Relaxed point defects in Be3Ir5Si2 (R-3m)

Each is one defect in a periodic cell, named by the atoms that it adds and removes. Nearby atoms may have rearranged, and its site needn't be the most stable one. Unless it was free, the lattice is the bulk crystal's, which may come from another functional.

One interstitial H atom (Be9HIr15Si6), relaxed in r2SCAN with the lattice free:
31
Lattice="-6.0669 -3.4863 -0.0015 0.0083 -6.9868 -0.0043 -0.0065 4.663 8.2918" pbc="T T T"
Ir -2.001 -5.814 0.817
Ir -4.047 -2.318 0.8
Ir 0.003 -2.325 0.809
Si -2.03 -1.161 1.635
Si -6.059 -8.125 1.662
Si -4.027 -4.656 1.651
Ir -6.032 -3.479 2.431
Ir -4.031 -6.978 2.451
Ir -2.02 -3.473 2.454
Be -6.05 -5.844 3.433
Be -2.149 -5.68 3.396
Be -4.045 -2.312 3.44
H -0.99 0.162 3.824
Ir -6.057 -8.138 4.131
Ir -4.059 -4.636 4.137
Ir -2.04 -1.165 4.15
Be -2.014 -3.502 4.832
Be -4.062 0.023 4.834
Be -5.929 -3.487 5.013
Ir -4.031 -2.307 5.818
Ir 0 -2.325 5.813
Ir -2.036 1.181 5.821
Si -4.039 -4.647 6.61
Si -6.068 -1.151 6.609
Si -2.013 -1.149 6.623
Ir -6.067 -3.473 7.458
Ir -2.015 -3.48 7.456
Ir -4.043 0.009 7.465
Be -6.062 -5.81 8.263
Be -4.038 -2.312 8.282
Be -2.027 1.179 8.28
